Relaxed structures: Sb3Zr on amorphous SiO2

The learned potential PET-MAD made the oxide and the electrode by melting and quenching. DFT then relaxed the atoms toward forces of 0.1 eV/Å.

A periodic stack of oxide and electrode (O68Sb33Si34Zr11), relaxed in r2SCAN:
146
Lattice="10.5 0 0 0 10.5 0 0 0 27.1907" pbc="T T T"
O 7.011 7.245 0.021
O 5.368 5.136 0.306
Si 3.588 8.276 0.372
Si 5.209 3.572 0.679
O 9.387 3.742 0.739
O 6.72 2.987 0.786
Si 0.288 4.586 0.86
Si 5.963 6.482 0.979
O 7.31 9.714 1.073
O 1.595 3.671 1.153
O 4.738 7.506 1.209
O 2.85 9.273 1.395
Si 8.167 3 1.536
O 8.596 1.463 1.755
O 2.494 1.355 1.858
O 4.221 3.431 1.965
Si 2.666 2.938 2.121
O 0.074 5.606 2.098
Si 8.086 0.01 2.246
O 6.781 6.083 2.318
Si 2.638 10.391 2.526
O 9.352 9.608 2.646
O 7.88 3.736 2.958
O 1.337 9.981 3.367
O 7.111 0.219 3.517
Si 7.436 5.196 3.505
Si 10.363 6.088 3.623
O 3.86 10.495 3.589
O 2.324 3.304 3.655
O 0.217 7.643 3.714
Si 10.478 9.218 3.729
O 8.808 5.868 4.071
O 4.875 7.336 4.19
O 6.261 5.053 4.635
O 0.936 5.35 4.589
O 0.104 1.69 4.75
Si 2.162 4.344 4.877
Si 6.836 0.162 5.108
O 3.587 5.091 5.134
Si 4.964 5.934 5.074
Si 3.958 0.231 5.192
O 9.983 9.659 5.213
O 5.427 0.926 5.443
O 6.593 9.088 5.512
Si 5.212 8.224 5.556
O 2.676 1.033 5.744
Si 9.74 0.67 5.75
O 8.125 0.831 5.879
Si 1.286 1.853 5.926
O 4.02 9.264 5.907
O 1.726 3.4 6.138
O 5.262 6.833 6.448
O 0.254 1.095 7.004
Sb 8.685 4.329 8.063
Sb 7.453 6.672 9.011
Sb 2.014 7.031 9.235
Sb 0.75 4.354 9.287
Sb 4.628 5.6 9.561
Sb 6.872 3.079 9.912
Sb 4.772 9.503 10.012
Sb 7.649 10.362 9.997
Sb 1.546 9.418 10.762
Sb 0.11 2.319 11.197
Zr 8.868 5.137 11.248
Sb 9.208 8.242 11.455
Sb 4.806 1.38 11.58
Zr 3.578 7.164 11.815
Sb 6.406 6.516 12.092
Zr 7.854 1.909 12.396
Zr 6.342 9.418 12.675
Sb 0.847 6.205 13.092
Sb 3.49 4.605 13.381
Sb 2.527 1.155 13.461
Zr 0.993 9.052 13.749
Zr 0.671 3.406 13.782
Sb 8.859 10.022 13.917
Sb 8.265 4.26 13.999
Sb 3.887 8.954 14.164
Sb 6.113 1.37 14.713
Sb 6.181 7.032 15.032
Zr 3.058 6.539 15.57
Zr 9.736 6.032 15.667
Zr 3.651 2.784 15.79
Sb 0.892 0.786 16.031
Zr 8.758 2.154 16.013
Zr 5.605 9.651 16.472
Sb 1.104 4 16.591
Sb 0.88 8.234 16.718
Sb 6.222 3.088 17.394
Sb 7.721 7.455 17.43
Sb 3.398 0.738 17.878
Sb 9.127 4.249 18.012
Sb 8.467 10.342 18.003
Sb 3.609 5.026 18.119
Sb 3.459 8.145 18.125
Sb 6.318 5.556 19.141
Sb 6.137 0.856 19.218
O 0.028 7.578 19.959
O 0.954 2.187 20.535
O 0.488 4.948 20.783
O 1.641 9.939 20.829
Si 0.608 8.673 21.075
Si 10.457 6.424 21.171
Si 0.375 3.449 21.418
Si 1.601 0.978 21.455
O 9.338 3.124 21.72
O 9.769 9.335 21.711
O 8.982 6.284 21.855
O 2.963 1.695 22.038
O 0.963 7.392 22.093
O 6.798 3.014 22.36
O 3.826 7.004 22.454
O 8.425 0.778 22.644
O 6.622 7.433 22.572
O 0.599 0.816 22.738
Si 8.282 2.369 22.659
O 1.234 3.497 22.806
O 3.648 4.372 22.832
Si 9.762 10.415 22.901
Si 2.764 3.006 23.032
Si 7.945 6.609 23.063
Si 5.161 7.529 23.28
Si 3.569 5.812 23.596
O 7.342 5.286 23.75
Si 6.913 3.756 23.843
O 4.955 9.024 23.845
O 8.282 2.912 24.221
O 8.724 7.41 24.217
O 4.91 6.345 24.424
O 9.833 9.769 24.361
O 3.13 2.495 24.518
O 2.329 5.805 24.643
O 5.629 3.432 24.726
O 5.089 0.831 25.061
Si 9.695 8.343 25.098
Si 4.56 2.331 25.251
O 0.631 7.661 25.291
Si 5.223 9.745 25.267
O 6.731 9.412 25.73
Si 1.55 6.492 25.904
O 4.188 9.195 26.373
O 9.078 8.638 26.563
O 0.621 5.408 26.689
O 4.377 2.703 26.796
O 2.589 7.164 26.947
Si 7.526 8.759 26.975

A periodic stack of oxide and electrode (O68Sb33Si34Zr11), relaxed in r2SCAN:
146
Lattice="10.5 0 0 0 10.5 0 0 0 27.8895" pbc="T T T"
O 4.801 1.731 0.097
O 7.766 8.598 0.717
Si 9.154 7.76 0.837
Si 6.275 9.109 1.026
O 2.72 0.493 1.08
O 10.129 8.85 1.482
Si 5.369 1.546 1.594
O 6.14 0.127 1.68
O 9.383 6.414 1.749
O 5.779 7.962 2.028
O 5.999 2.973 2.153
O 0.554 0.543 2.279
O 3.716 4.594 2.436
O 1.525 6.228 2.354
Si 2.14 0.89 2.578
O 4.062 1.821 2.656
Si 10.089 9.867 2.713
Si 10.484 5.846 2.819
Si 4.618 3.373 3.002
O 10.433 4.235 3
Si 2.891 5.831 3.151
O 8.623 10.456 3.186
O 1.722 2.336 3.284
O 3.925 7.035 3.433
Si 5.451 7.567 3.532
O 2.698 10.274 3.65
Si 0.369 2.984 3.946
O 0.174 9.106 4.014
O 9.492 2.164 4.224
O 6.43 6.473 4.272
O 10.113 6.452 4.271
O 5.663 8.918 4.414
Si 8.536 0.886 4.543
O 4.837 3.638 4.555
O 2.382 5.417 4.609
O 6.988 1.288 4.948
Si 2.982 10.241 5.25
O 4.113 0.936 5.398
O 0.923 3.397 5.429
Si 0.071 9.519 5.573
O 9.291 0.031 5.728
Si 5.656 1.162 5.946
Si 1.809 4.662 5.899
Si 6.774 6.318 5.881
Si 9.976 6.582 5.872
Si 5.363 8.92 6.024
O 3.723 8.967 5.997
O 1.491 10.258 5.957
Si 4.808 3.898 6.159
O 8.384 6.205 6.183
O 5.888 5.075 6.447
O 10.271 8.118 6.351
O 3.242 4.204 6.633
O 0.669 5.663 6.568
O 6.128 7.632 6.623
O 5.94 10.263 6.741
O 5.467 2.541 6.795
Sb 3.563 6.547 8.844
Sb 9.496 10.335 9.376
Sb 2.249 1.534 9.542
Sb 0.295 3.553 9.932
Sb 7.899 7.935 9.936
Sb 1.528 8.938 9.989
Sb 4.101 4.128 10.274
Zr 1.579 5.915 10.951
Sb 5.852 9.866 10.988
Sb 8.113 1.607 11.348
Sb 4.237 7.474 11.452
Sb 6.811 4.715 11.636
Zr 0.468 0.839 11.789
Sb 9.676 7 11.976
Zr 2.414 3.065 12.318
Zr 9.607 4.073 12.455
Sb 3.285 0.24 12.613
Zr 7.01 7.538 12.999
Zr 1.861 8.277 12.973
Zr 4.443 5.253 13.368
Sb 7 10.49 13.569
Sb 1.38 5.489 13.92
Sb 9.854 9.411 13.943
Sb 4.585 2.368 14.23
Sb 0.442 2.297 14.431
Sb 7.301 4.843 14.436
Sb 4.61 7.965 14.794
Sb 8.522 7.335 15.807
Sb 8.303 1.769 15.919
Sb 2.113 8.926 15.858
Zr 2.51 3.752 16.017
Zr 9.836 4.598 16.123
Zr 5.82 3.337 16.617
Sb 4.341 5.963 16.85
Sb 6.275 0.221 17.328
Sb 1.584 6.469 17.48
Sb 3.501 1.551 17.598
Sb 7.431 5.734 17.997
Sb 0.784 2.925 18.293
Zr 8.402 2.466 18.661
Sb 9.852 5.149 19.518
Sb 5.631 3.248 19.722
Sb 6.675 0.638 20.087
O 9.089 8.921 20.4
O 1.461 8.258 20.991
Sb 8.098 3.674 21.239
O 7.005 7.497 21.275
Si 0.006 8.91 21.292
O 0.321 10.492 21.443
O 4.251 8.043 21.502
O 2.654 6.028 21.67
Si 8.205 8.493 21.758
O 5.211 5.621 21.945
Si 2.685 7.637 21.863
Si 5.581 7.21 22.027
O 0.982 2.342 22.359
O 9.674 8.134 22.508
O 3.252 3.698 22.581
Si 3.758 5.224 22.562
Si 0.466 0.868 22.768
O 7.483 9.423 22.917
Si 1.827 3.362 23.29
O 2.438 7.932 23.453
O 0.963 4.704 23.64
O 5.835 7.577 23.588
O 9.65 0.815 23.776
O 1.392 0.089 23.902
O 3.784 5.802 24.089
Si 6.753 8.753 24.224
O 2.131 2.642 24.697
Si 2.984 7.069 24.733
O 9.847 6.372 24.942
Si 0.114 0.129 24.953
Si 0.615 5.367 25.101
O 5.752 9.714 25.071
O 7.862 8.106 25.21
O 10.222 9.163 25.485
O 1.8 6.369 25.593
Si 9.378 7.765 25.663
O 3.818 8.021 25.729
O 0.324 1.273 26.1
Si 1.268 2.619 26.066
O 0.488 4.066 26.12
Si 4.611 9.355 26.189
O 3.54 0.061 26.44
O 2.358 2.405 27.235
O 9.51 7.363 27.219
Si 3.315 1.157 27.624
O 5.376 9.076 27.585
